Relaxed structures from a DFT study of a free-standing (001) film of 6 cation layers cut from polar orthorhombic (Pca21) Hf0.5Zr0.5O2; polar axis c, Hf and Zr in alternate planes, 1×2 cell, with 2 × (OH⁻ added on the positive face and H⁺ added on the negative face), doped with 1 Ti for Hf per 53 Å² cell

They can include metastable forms, forms that only their symmetry keeps from distorting, and reference structures, such as a clean host or a free molecule. Many lattices were held, and may come from another functional. Learned potentials proposed many of the starting structures, and made any amorphous part.

A film (4 H, 11 Hf, 50 O, 1 Ti and 12 Zr atoms), relaxed in r2SCAN+rVV10:
78
Lattice="5.0381 0 0 -0.0032 10.4978 0 0 0 30.4" pbc="T T F"
H 1.497 1.89 6.99
O 2.122 1.252 7.367
O 2.687 4.182 7.42
H 3.454 4.793 7.374
O 4.688 5.992 8.043
O 0.609 8.617 8.127
O 0.289 3.206 8.273
O 4.385 0.586 8.646
Zr 3.542 2.442 8.659
Hf 1.19 4.91 8.733
Zr 4.057 7.71 8.835
Hf 1.176 10.436 8.768
O 2.362 6.49 9.7
O 2.764 9.186 9.727
O 2.18 1.304 9.982
O 2.686 3.866 9.968
O 0.391 4.633 10.645
O 4.685 7.211 10.65
O 0.443 9.819 10.693
O 4.513 2.089 10.788
Hf 3.706 0.233 11.097
Zr 1.498 8.06 11.113
Hf 3.625 5.365 11.183
Zr 1.303 2.777 11.27
O 2.816 9.237 12.336
O 2.341 6.599 12.356
O 2.316 1.323 12.465
O 2.734 4.004 12.478
O 4.677 0.625 13.069
O 4.667 5.868 13.052
O 0.508 8.483 13.081
O 0.44 3.265 13.18
Zr 3.713 2.4 13.704
Hf 1.36 5.066 13.732
Zr 3.773 7.692 13.651
Hf 1.384 10.294 13.67
O 2.361 6.47 14.908
O 2.778 9.114 14.909
O 2.333 1.198 14.987
O 2.77 3.85 15
O 4.689 7.172 15.541
O 0.4 9.814 15.544
O 4.677 1.925 15.595
O 0.431 4.573 15.598
Hf 3.72 0.158 16.224
Zr 1.367 2.761 16.239
Hf 3.714 5.396 16.195
Zr 1.397 8.037 16.157
O 2.384 6.62 17.419
O 2.764 9.252 17.445
O 2.341 1.365 17.543
O 2.791 4.004 17.558
O 4.756 5.936 18.001
O 0.443 8.551 18.041
O 4.668 0.657 18.121
O 0.407 3.246 18.102
Zr 3.777 7.673 18.64
Hf 1.391 5.06 18.716
Zr 3.686 2.446 18.841
Hf 1.348 10.318 18.756
O 2.44 6.479 19.912
O 2.771 9.056 19.896
O 2.273 1.157 20.117
O 2.7 3.856 20.228
O 0.304 4.553 20.355
O 0.322 9.707 20.59
O 4.618 1.759 20.676
O 4.859 7.118 20.74
Ti 3.674 10.437 20.959
Zr 1.091 2.855 21.293
Hf 3.74 5.481 21.284
Zr 1.639 7.964 21.3
O 2.851 9.691 22.291
O 2.5 6.609 22.442
O 4.612 4.068 22.592
O 1.929 2.302 22.986
H 2.126 1.416 23.309
H 4.253 3.712 23.41

A film (4 H, 11 Hf, 50 O, 1 Ti and 12 Zr atoms), relaxed in r2SCAN+rVV10:
78
Lattice="5.0381 0 0 -0.0032 10.4978 0 0 0 30.5" pbc="T T F"
H 1.498 1.887 6.997
O 2.123 1.248 7.372
O 2.686 4.182 7.429
H 3.453 4.793 7.384
O 4.687 5.989 8.052
O 0.605 8.617 8.128
O 0.29 3.203 8.285
O 4.384 0.585 8.665
Zr 3.541 2.443 8.667
Hf 1.189 4.909 8.743
Zr 4.058 7.709 8.844
Hf 1.175 10.432 8.774
O 2.361 6.49 9.714
O 2.762 9.183 9.734
O 2.178 1.305 9.982
O 2.687 3.866 9.975
O 0.392 4.632 10.653
O 4.685 7.21 10.658
O 0.443 9.811 10.698
O 4.51 2.09 10.804
Hf 3.706 0.229 11.098
Zr 1.498 8.056 11.125
Hf 3.628 5.365 11.194
Zr 1.306 2.776 11.276
O 2.813 9.234 12.348
O 2.342 6.598 12.374
O 2.314 1.312 12.457
O 2.739 4.003 12.488
O 4.682 0.613 13.058
O 4.669 5.869 13.054
O 0.504 8.476 13.097
O 0.455 3.262 13.189
Zr 3.721 2.39 13.689
Hf 1.36 5.07 13.742
Zr 3.767 7.688 13.668
Hf 1.384 10.286 13.676
O 2.359 6.465 14.94
O 2.773 9.103 14.933
O 2.351 1.183 14.955
O 2.789 3.848 15.023
O 4.696 1.893 15.539
O 4.684 7.165 15.549
O 0.427 4.586 15.584
O 0.411 9.807 15.585
Hf 3.711 0.169 16.229
Zr 1.37 2.743 16.195
Hf 3.715 5.392 16.223
Zr 1.38 8.02 16.185
O 2.355 1.372 17.478
O 2.355 6.605 17.473
O 2.756 9.244 17.472
O 2.799 4.02 17.652
O 0.398 3.238 17.945
O 4.747 5.971 17.999
O 4.682 0.722 18.123
O 0.394 8.543 18.095
Hf 1.319 5.004 18.731
Zr 3.723 7.649 18.706
Hf 1.354 10.335 18.686
Zr 3.749 2.492 18.894
O 2.369 1.093 19.938
O 4.851 4.253 20.026
O 2.295 6.449 20.008
O 2.691 9.053 19.951
O 2.305 3.871 20.4
O 0.217 9.674 20.665
O 4.644 1.833 20.804
O 4.717 6.972 20.771
Hf 3.483 0.059 21.222
Zr 3.681 5.32 21.298
Zr 1.465 8.061 21.251
Ti 0.808 3.074 21.417
O 2.058 1.902 22.411
O 4.931 4.151 22.52
O 2.498 9.342 22.456
O 2.293 6.457 22.585
H 1.93 1.798 23.36
H 2.446 6.697 23.503

A film (4 H, 11 Hf, 50 O, 1 Ti and 12 Zr atoms), relaxed in r2SCAN+rVV10:
78
Lattice="5.0381 0 0 -0.0032 10.4978 0 0 0 30.5" pbc="T T F"
H 1.517 1.885 6.995
O 2.139 1.25 7.38
O 2.702 4.182 7.437
H 3.469 4.793 7.39
O 4.703 5.991 8.059
O 0.62 8.62 8.132
O 0.304 3.207 8.29
O 4.401 0.588 8.669
Zr 3.557 2.444 8.674
Hf 1.205 4.911 8.75
Hf 1.191 10.434 8.781
Zr 4.074 7.711 8.85
O 2.377 6.491 9.719
O 2.777 9.185 9.739
O 2.194 1.305 9.992
O 2.703 3.867 9.985
O 0.408 4.632 10.66
O 4.702 7.211 10.664
O 0.458 9.812 10.704
O 4.529 2.091 10.809
Hf 3.723 0.232 11.106
Zr 1.514 8.058 11.132
Hf 3.644 5.366 11.201
Zr 1.323 2.777 11.285
O 2.36 6.6 12.378
O 2.831 9.237 12.35
O 2.335 1.318 12.473
O 2.757 4.005 12.502
O 4.701 0.619 13.07
O 4.69 5.871 13.06
O 0.523 8.482 13.107
O 0.47 3.263 13.194
Zr 3.743 2.393 13.705
Zr 3.786 7.69 13.672
Hf 1.406 10.291 13.686
Hf 1.374 5.069 13.751
O 2.381 6.464 14.937
O 2.795 9.109 14.926
O 2.373 1.189 14.983
O 2.808 3.847 15.044
O 4.725 1.904 15.561
O 0.445 4.581 15.595
O 4.7 7.166 15.559
O 0.43 9.816 15.586
Hf 3.743 0.179 16.24
Zr 1.396 2.754 16.228
Hf 3.727 5.387 16.233
Zr 1.407 8.023 16.177
O 2.786 9.252 17.446
O 2.38 1.384 17.526
O 2.384 6.608 17.46
O 2.805 4.028 17.695
O 0.411 3.229 17.986
O 4.785 5.965 17.99
O 0.437 8.562 18.072
O 4.694 0.72 18.166
Zr 3.771 7.649 18.653
Hf 1.396 10.356 18.683
Hf 1.317 4.991 18.782
Zr 3.773 2.497 18.964
O 2.757 9.051 19.882
O 2.372 1.057 20.044
O 2.308 6.513 19.985
O 4.824 4.267 20.05
O 2.322 3.935 20.497
O 0.286 9.675 20.59
O 4.783 7.037 20.71
O 4.565 1.751 20.85
Ti 3.618 10.458 20.985
Zr 1.508 8.097 21.179
Hf 3.688 5.408 21.282
Zr 0.795 3.059 21.668
O 2.726 9.624 22.273
O 2.338 6.61 22.548
O 4.732 4.413 22.633
O 1.697 1.95 22.993
H 2 1.065 23.218
H 2.401 6.666 23.505

A film (4 H, 11 Hf, 50 O, 1 Ti and 12 Zr atoms), relaxed in r2SCAN+rVV10:
78
Lattice="5.0381 0 0 -0.0032 10.4978 0 0 0 30.4" pbc="T T F"
H 1.462 1.905 6.978
O 2.091 1.265 7.344
O 2.666 4.193 7.412
H 3.433 4.805 7.369
O 4.66 6.003 8.029
O 0.595 8.613 8.123
O 0.266 3.217 8.254
O 4.359 0.589 8.591
Zr 3.52 2.447 8.638
Hf 1.163 4.922 8.716
Hf 1.147 10.444 8.742
Zr 4.032 7.721 8.826
O 2.335 6.499 9.691
O 2.739 9.195 9.718
O 2.155 1.307 9.956
O 2.657 3.873 9.962
O 0.357 4.644 10.621
O 4.653 7.219 10.644
O 4.488 2.086 10.739
O 0.408 9.829 10.668
Hf 3.672 0.239 11.081
Zr 1.464 8.072 11.1
Zr 1.265 2.786 11.239
Hf 3.593 5.373 11.172
O 2.308 6.61 12.347
O 2.776 9.254 12.326
O 2.288 1.342 12.436
O 2.709 4.014 12.492
O 4.651 0.644 13.046
O 4.641 5.871 13.033
O 0.391 3.279 13.116
O 0.465 8.502 13.067
Zr 3.736 7.69 13.628
Zr 3.673 2.424 13.683
Hf 1.311 5.049 13.732
Hf 1.356 10.315 13.654
O 2.371 1.196 14.934
O 2.337 6.437 14.91
O 2.73 9.084 14.894
O 2.686 3.776 15.073
O 4.823 1.937 15.531
O 4.668 7.154 15.498
O 0.382 9.828 15.544
O 0.383 4.531 15.556
Zr 1.344 8.027 16.137
Zr 3.681 0.188 16.193
Ti 1.269 2.773 16.192
Hf 3.684 5.38 16.19
O 2.263 1.47 17.407
O 2.342 6.647 17.422
O 2.699 9.294 17.427
O 2.814 4.08 17.652
O 0.406 3.254 17.819
O 4.741 6.011 17.936
O 0.344 8.598 18.036
O 4.591 0.752 18.122
Hf 1.299 10.391 18.626
Hf 1.312 5.047 18.665
Zr 3.699 7.681 18.662
Zr 3.707 2.535 18.828
O 2.228 1.179 19.925
O 2.285 6.471 19.94
O 2.619 9.102 19.88
O 4.906 4.243 19.951
O 2.4 3.895 20.339
O 4.543 1.797 20.735
O 4.702 6.993 20.672
O 0.161 9.673 20.656
Hf 3.397 0.059 21.175
Hf 3.711 5.333 21.215
Zr 1.429 8.055 21.19
Zr 0.897 2.976 21.43
O 2.476 9.275 22.413
O 2.224 1.625 22.494
O 4.831 4.231 22.498
O 2.28 6.356 22.471
H 2.05 1.26 23.367
H 2.36 6.468 23.422

A film (4 H, 11 Hf, 50 O, 1 Ti and 12 Zr atoms), relaxed in r2SCAN+rVV10:
78
Lattice="5.0381 0 0 -0.0032 10.4978 0 0 0 30.5" pbc="T T F"
H 1.572 1.927 7.017
O 2.185 1.295 7.421
H 3.499 4.84 7.406
O 2.735 4.226 7.472
O 4.752 6.044 8.027
O 0.627 8.7 8.145
O 0.333 3.248 8.315
Zr 3.582 2.509 8.719
O 4.428 0.658 8.78
Hf 1.224 4.964 8.765
Hf 1.223 10.49 8.828
Zr 4.11 7.742 8.86
O 2.423 6.528 9.718
O 2.81 9.23 9.75
O 2.21 1.38 10.032
O 2.729 3.928 10.029
O 0.421 4.682 10.658
O 4.772 7.234 10.651
O 0.501 9.87 10.752
O 4.536 2.178 10.901
Hf 3.759 0.291 11.122
Zr 1.564 8.096 11.141
Hf 3.663 5.4 11.231
Zr 1.345 2.859 11.332
O 2.548 6.74 12.343
O 2.847 9.324 12.372
O 2.34 1.383 12.499
O 2.715 4.126 12.583
O 4.711 0.654 13.092
O 4.884 5.864 13.121
O 0.538 8.491 13.106
O 0.49 3.311 13.264
Zr 3.734 2.424 13.724
Zr 3.807 7.722 13.692
Hf 1.407 10.31 13.673
Ti 1.276 5 13.863
O 2.325 6.389 14.875
O 2.775 9.081 14.937
O 2.369 1.164 14.984
O 2.795 3.809 15.073
O 4.706 1.882 15.568
O 0.439 4.582 15.562
O 4.642 7.16 15.587
O 0.411 9.788 15.586
Hf 3.722 0.146 16.245
Zr 1.388 2.713 16.218
Hf 3.683 5.373 16.205
Zr 1.372 7.994 16.163
O 2.346 6.583 17.44
O 2.356 1.35 17.515
O 2.744 9.22 17.468
O 2.788 4.002 17.659
O 0.381 3.222 17.942
O 4.737 5.939 17.992
O 4.668 0.687 18.145
O 0.391 8.52 18.092
Hf 1.32 5 18.727
Zr 3.72 7.626 18.692
Hf 1.344 10.306 18.704
Zr 3.749 2.472 18.904
O 2.674 9.038 19.943
O 2.27 1.105 20.005
O 2.314 6.422 19.984
O 4.946 4.226 20.055
O 2.436 3.842 20.392
O 4.726 6.953 20.745
O 0.208 9.628 20.7
O 4.59 1.75 20.789
Hf 3.438 0.006 21.244
Zr 1.46 8.004 21.244
Hf 3.734 5.295 21.287
Zr 0.922 2.95 21.506
O 2.281 6.304 22.53
O 2.506 9.224 22.472
O 2.261 1.594 22.559
O 4.839 4.181 22.583
H 2.117 1.268 23.453
H 2.34 6.407 23.483

A film (4 H, 11 Hf, 50 O, 1 Ti and 12 Zr atoms), relaxed in r2SCAN+rVV10:
78
Lattice="5.0381 0 0 -0.0032 10.4978 0 0 0 30.5" pbc="T T F"
H 1.494 1.934 7.003
O 2.106 1.303 7.408
H 3.428 4.848 7.423
O 2.66 4.238 7.473
O 4.668 6.04 8.078
O 0.572 8.685 8.098
O 0.27 3.261 8.354
O 4.361 0.643 8.711
Zr 3.517 2.496 8.715
Hf 1.167 4.968 8.789
Hf 1.15 10.476 8.798
Zr 4.059 7.771 8.866
O 2.729 9.219 9.743
O 2.345 6.545 9.775
O 2.15 1.347 10.017
O 2.672 3.928 10.018
O 0.374 4.695 10.712
O 4.695 7.244 10.66
O 0.398 9.819 10.705
O 4.484 2.135 10.857
Hf 3.677 0.259 11.124
Hf 3.612 5.445 11.241
Zr 1.5 8.087 11.161
Zr 1.284 2.83 11.302
O 2.704 9.315 12.352
O 2.303 1.392 12.489
O 2.731 4.07 12.522
O 2.374 6.698 12.466
O 4.672 0.637 13.068
O 4.656 5.949 13.121
O 0.445 3.323 13.215
O 0.308 8.489 13.163
Zr 3.728 2.425 13.696
Zr 1.376 10.314 13.696
Hf 1.374 5.121 13.773
Ti 3.862 7.627 13.78
O 2.843 9.039 14.898
O 2.389 1.176 14.978
O 2.808 3.851 15.039
O 2.404 6.464 14.973
O 4.733 1.891 15.544
O 4.715 7.176 15.491
O 0.461 4.599 15.613
O 0.48 9.813 15.652
Hf 3.752 0.152 16.227
Zr 1.399 2.741 16.211
Hf 3.742 5.391 16.231
Zr 1.447 8.016 16.178
O 2.392 1.367 17.5
O 2.41 6.617 17.484
O 2.794 9.241 17.465
O 2.835 4.02 17.65
O 0.431 3.226 17.963
O 4.799 5.979 17.984
O 4.697 0.703 18.134
O 0.435 8.535 18.107
Hf 1.37 5.022 18.728
Zr 3.774 7.652 18.732
Hf 1.378 10.331 18.685
Zr 3.779 2.481 18.892
O 2.693 9.063 19.944
O 2.295 1.125 19.996
O 2.344 6.437 20.008
O 4.987 4.266 20.057
O 2.476 3.858 20.386
O 0.226 9.643 20.709
O 4.617 1.771 20.775
O 4.751 6.975 20.753
Hf 3.463 0.03 21.244
Hf 3.763 5.309 21.296
Zr 1.489 8.026 21.252
Zr 0.952 2.967 21.492
O 2.315 6.325 22.544
O 2.535 9.247 22.475
O 2.292 1.615 22.55
O 4.869 4.184 22.584
H 2.152 1.299 23.448
H 2.372 6.427 23.497

A film (4 H, 11 Hf, 50 O, 1 Ti and 12 Zr atoms), relaxed in r2SCAN+rVV10:
78
Lattice="5.0381 0 0 -0.0032 10.4978 0 0 0 30.5" pbc="T T F"
H 1.524 1.931 7
O 2.153 1.295 7.375
H 3.424 4.865 7.436
O 2.666 4.246 7.462
O 4.621 6.072 8.243
O 0.269 3.279 8.283
O 0.411 8.569 8.398
O 4.438 0.638 8.697
Zr 3.541 2.482 8.679
Hf 1.181 4.962 8.797
Zr 1.195 10.421 8.782
Ti 4.075 7.633 9.067
O 2.834 9.133 9.704
O 2.374 6.519 9.756
O 2.197 1.307 9.983
O 2.673 3.882 9.993
O 0.404 4.656 10.702
O 4.51 2.12 10.822
O 4.662 7.245 10.752
O 0.523 9.88 10.78
Hf 3.743 0.237 11.107
Zr 1.52 8.081 11.122
Hf 3.624 5.366 11.229
Zr 1.312 2.774 11.302
O 2.84 9.239 12.344
O 2.337 6.607 12.39
O 2.333 1.318 12.465
O 2.742 4.005 12.506
O 4.69 0.629 13.076
O 4.66 5.866 13.09
O 0.523 8.483 13.123
O 0.467 3.265 13.211
Zr 3.729 2.399 13.712
Zr 3.779 7.698 13.677
Hf 1.394 10.292 13.677
Hf 1.365 5.083 13.76
O 2.783 9.117 14.937
O 2.354 1.193 14.971
O 2.796 3.862 15.033
O 2.366 6.48 14.951
O 4.698 1.909 15.564
O 0.439 4.597 15.603
O 4.693 7.18 15.561
O 0.417 9.824 15.593
Hf 3.717 0.176 16.243
Zr 1.381 2.756 16.212
Hf 3.726 5.409 16.231
Zr 1.389 8.039 16.194
O 2.36 1.385 17.511
O 2.37 6.626 17.479
O 2.755 9.261 17.483
O 2.808 4.032 17.649
O 0.405 3.245 17.963
O 4.759 5.983 18.009
O 4.673 0.721 18.144
O 0.398 8.56 18.105
Hf 1.345 5.034 18.731
Zr 3.734 7.665 18.725
Hf 1.349 10.349 18.71
Zr 3.758 2.503 18.9
O 2.277 1.144 20.008
O 2.32 6.456 20.008
O 2.674 9.077 19.956
O 4.966 4.276 20.064
O 2.454 3.875 20.387
O 0.211 9.665 20.712
O 4.6 1.786 20.784
O 4.729 6.994 20.764
Hf 3.444 0.045 21.253
Hf 3.744 5.327 21.298
Zr 1.468 8.04 21.261
Zr 0.932 2.985 21.501
O 2.291 6.337 22.546
O 2.515 9.262 22.484
O 2.276 1.635 22.559
O 4.847 4.205 22.59
H 2.147 1.332 23.463
H 2.353 6.439 23.5

A film (4 H, 11 Hf, 50 O, 1 Ti and 12 Zr atoms), relaxed in r2SCAN+rVV10:
78
Lattice="5.0381 0 0 -0.0032 10.4978 0 0 0 30.5" pbc="T T F"
H 1.53 1.59 7.005
H 3.482 4.742 7.345
O 2.713 4.144 7.431
O 2.174 1.068 7.501
O 4.772 6.073 8.017
O 0.274 3.243 8.274
O 0.743 8.694 8.394
O 4.609 0.613 8.598
Zr 3.554 2.418 8.676
Hf 1.21 4.917 8.731
Zr 4.096 7.749 8.871
Ti 1.161 10.449 8.911
O 2.421 6.503 9.7
O 2.876 9.229 9.802
O 2.217 1.27 9.988
O 2.698 3.857 9.971
O 0.403 4.649 10.639
O 4.719 7.229 10.675
O 4.524 2.087 10.765
O 0.516 9.909 10.767
Zr 1.525 8.106 11.092
Hf 3.719 0.233 11.163
Hf 3.639 5.382 11.195
Zr 1.313 2.778 11.264
O 2.341 6.628 12.355
O 2.818 9.251 12.389
O 2.321 1.342 12.477
O 2.736 4.024 12.482
O 4.678 0.648 13.096
O 4.663 5.886 13.056
O 0.497 8.504 13.099
O 0.445 3.284 13.165
Zr 3.717 2.427 13.715
Hf 1.358 5.093 13.73
Zr 3.766 7.706 13.67
Hf 1.379 10.301 13.691
O 2.352 6.485 14.936
O 2.339 1.206 14.977
O 2.776 3.874 15.022
O 2.766 9.122 14.951
O 4.683 1.923 15.565
O 0.416 4.6 15.573
O 4.681 7.186 15.551
O 0.4 9.831 15.596
Hf 3.7 0.187 16.244
Zr 1.366 2.769 16.209
Hf 3.714 5.418 16.22
Zr 1.374 8.044 16.194
O 2.345 1.396 17.514
O 2.358 6.635 17.471
O 2.741 9.271 17.487
O 2.791 4.043 17.639
O 0.386 3.261 17.955
O 4.748 5.993 17.998
O 4.658 0.731 18.143
O 0.383 8.568 18.106
Hf 1.331 5.046 18.725
Zr 3.717 7.676 18.721
Hf 1.334 10.358 18.711
Zr 3.742 2.514 18.896
O 2.261 1.153 20.011
O 2.307 6.464 20.003
O 2.661 9.085 19.956
O 4.955 4.285 20.06
O 2.443 3.883 20.379
O 0.197 9.673 20.713
O 4.586 1.795 20.779
O 4.716 7.002 20.76
Hf 3.43 0.053 21.253
Hf 3.733 5.334 21.294
Zr 1.454 8.047 21.26
Zr 0.921 2.991 21.494
O 2.279 6.343 22.542
O 2.501 9.269 22.483
O 2.265 1.645 22.557
O 4.836 4.211 22.584
H 2.143 1.353 23.466
H 2.342 6.445 23.495
